Relaxed surfaces of MgBeSi2As4 (I-4)

Miller indices refer to the conventional cell with roughly a = 5.6 Å, c = 11.0 Å. A slab's termination, or an adsorbate's site, needn't be the most stable one. Unless it was free, the lattice is the bulk crystal's, which may come from another functional.

A (100) slab (16 As, 4 Be, 4 Mg and 8 Si atoms), relaxed in r2SCAN:
32
Lattice="5.5764 0 0 0 10.8843 0 0 0 25.3702" pbc="T T F"
As 1.996 6.445 7.252
As 3.759 4.62 7.353
Si 0.047 5.565 8.565
Si 3.084 8.202 8.606
Mg 4.907 10.103 8.685
Be 3.03 3.22 8.937
As 1.164 3.88 9.772
As 4.08 1.438 9.869
As 1.455 9.379 9.976
As 4.503 6.964 10.069
Mg 2.787 5.418 11.14
Si 2.723 0.022 11.255
Si 5.521 2.652 11.344
Be 0.105 8.244 11.414
As 4.149 9.483 12.584
As 1.447 1.416 12.653
As 1.341 6.858 12.717
As 4.215 4.041 12.786
Be 2.684 2.802 13.956
Si 2.843 8.095 14.026
Si 0.065 5.464 14.115
Mg 0.001 10.86 14.23
As 3.862 1.522 15.301
As 1.333 3.937 15.394
As 4.284 6.88 15.501
As 1.624 9.322 15.598
Be 5.334 8.662 16.434
Mg 3.457 4.661 16.686
Si 2.741 0.123 16.805
Si 5.28 2.76 16.764
As 4.606 10.062 18.017
As 0.793 1.003 18.118

A (110) slab (12 As, 3 Be, 3 Mg and 6 Si atoms), relaxed in r2SCAN with the first 8 atoms held:
24
Lattice="6.7205 0 0 -2.0934 6.3861 0 0 0 24.3359" pbc="T T F"
Mg 0 0 11.146
As 2.401 0.837 11.103
Si 2.314 3.193 11.146
As 4.58 3.843 11.189
As 1.111 4.011 13.002
Si 3.36 0 13.117
Be -1.047 3.193 13.117
As 5.569 0.888 13.233
As 2.475 0.53 7.024
As 4.878 3.997 7.129
Mg 2.511 3.023 7.453
Si -1.639 6.238 7.668
As 5.503 0.805 8.946
Be 3.303 0.006 9.142
Si 5.67 3.184 9.18
As 1.146 4.092 9.299
As 4.61 4.008 14.997
As 2.247 0.683 15.092
Si 4.61 6.372 15.124
Mg 2.157 3.249 15.277
Si -0.699 3.073 16.602
Be 1.459 6.107 16.606
As 5.645 0.745 17.109
As 1.089 4.072 17.558

A (102) slab (24 As, 6 Be, 6 Mg and 12 Si atoms), relaxed in r2SCAN with the first 16 atoms held:
48
Lattice="5.5764 0 0 0 15.5837 0 0 0 24.304" pbc="T T F"
As 1.343 1.868 11.055
Si 0 3.801 11.199
Be 0 7.697 11.199
As 1.445 9.5 11.211
Mg 0 11.593 11.199
As 1.506 13.642 11.23
Si 0 15.489 11.199
As 1.282 5.777 11.302
As 4.131 7.665 13.002
Mg 2.788 1.806 13.147
Si 2.788 5.702 13.147
Si 2.788 9.597 13.147
Be 2.788 13.493 13.147
As 4.294 3.855 13.178
As 4.07 11.574 13.249
As 4.234 15.296 13.158
As 1.134 5.899 6.874
As 1.829 2.292 7.116
As 1.539 13.417 7.17
As 1.507 9.731 7.276
Mg 0.461 0.1 7.609
Si 0.383 3.863 7.777
Si 0.29 7.832 7.807
Be 0.363 11.656 7.819
Mg 2.659 5.777 9.074
As 4.124 11.673 9.094
Si 2.706 13.592 9.147
Be 2.756 1.84 9.245
As 4.174 3.704 9.291
Si 2.804 9.742 9.274
As 4.073 15.558 9.294
As 4.2 7.817 9.362
As 1.348 13.423 15.001
Be 0.021 3.743 15.062
As 1.397 5.534 15.056
As 1.462 9.636 15.104
Si 5.561 15.33 15.12
As 1.199 1.81 15.215
Si 5.51 11.485 15.172
Mg 5.429 7.625 15.293
Si 3.128 1.825 16.426
Si 3.126 5.701 16.587
Be 3.162 9.536 16.596
Mg 3.143 13.203 16.81
As 4.309 3.734 17.056
As 4.312 15.549 17.122
As 4.573 11.135 17.259
As 3.941 7.576 17.478

A (103) slab (32 As, 8 Be, 8 Mg and 16 Si atoms), relaxed in r2SCAN with the first 22 atoms held:
64
Lattice="10.3613 0 0 3.0012 10.7414 0 0 0 26.4844" pbc="T T F"
As 4.849 2.934 11.325
As 6.35 8.305 11.325
Mg 7.217 3.773 11.722
Mg 8.718 9.144 11.722
As 8.742 1.784 12.152
As 10.243 7.154 12.152
Si 10.897 2.745 12.482
Si 12.398 8.116 12.482
As 2.056 0.926 12.723
As 3.557 6.297 12.723
Si 4.216 1.717 13.242
Si 5.717 7.088 13.242
As 7.219 5.337 13.728
As 8.72 10.707 13.728
Be 7.896 0.689 14.002
Be 9.397 6.059 14.002
As 10.709 4.192 14.366
As 12.209 9.563 14.366
Mg 2.716 5.031 14.763
Mg 4.216 10.402 14.763
As 4.241 3.041 15.193
As 5.741 8.412 15.193
As 7.368 7.983 7.669
As 5.524 3.395 7.862
As 9.029 1.61 8.04
Si 5.507 9.242 8.135
As 10.961 7.126 8.234
Be 7.694 3.335 8.503
Be 9.364 8.652 8.475
Mg 3.132 7.742 8.573
Mg 0.924 2.37 8.795
As 2.811 0.605 9.029
As 4.592 5.46 9.028
Si 4.984 1.608 9.396
Si 6.571 6.708 9.5
As 9.482 10.512 9.674
As 8.224 5.07 9.758
Si 8.692 0.551 10.08
Si 10.382 5.939 10.13
As 2.805 9.438 10.621
As 1.415 4.082 10.652
Be 4.968 10.174 10.939
Be 3.588 4.767 10.964
Si 6.348 4.038 15.528
Si 7.916 9.359 15.478
As 7.893 2.234 15.834
As 9.358 7.484 15.848
Si 10.049 3.078 16.338
Si 11.492 8.415 16.286
As 2.778 6.783 16.684
As 1.296 1.356 16.838
Be 3.514 1.983 17.043
Be 4.973 7.259 17.033
As 7.613 10.7 17.444
Mg 7.084 0.632 17.61
As 5.839 5.188 17.56
Si 2.107 4.998 17.907
Mg 8.358 6.328 17.988
Si 3.518 10.301 18.049
As 10.253 4.374 18.336
As 11.701 9.582 18.366
Si 6.99 8.708 18.537
As 3.968 3.772 18.567
As 4.761 8.615 19.042
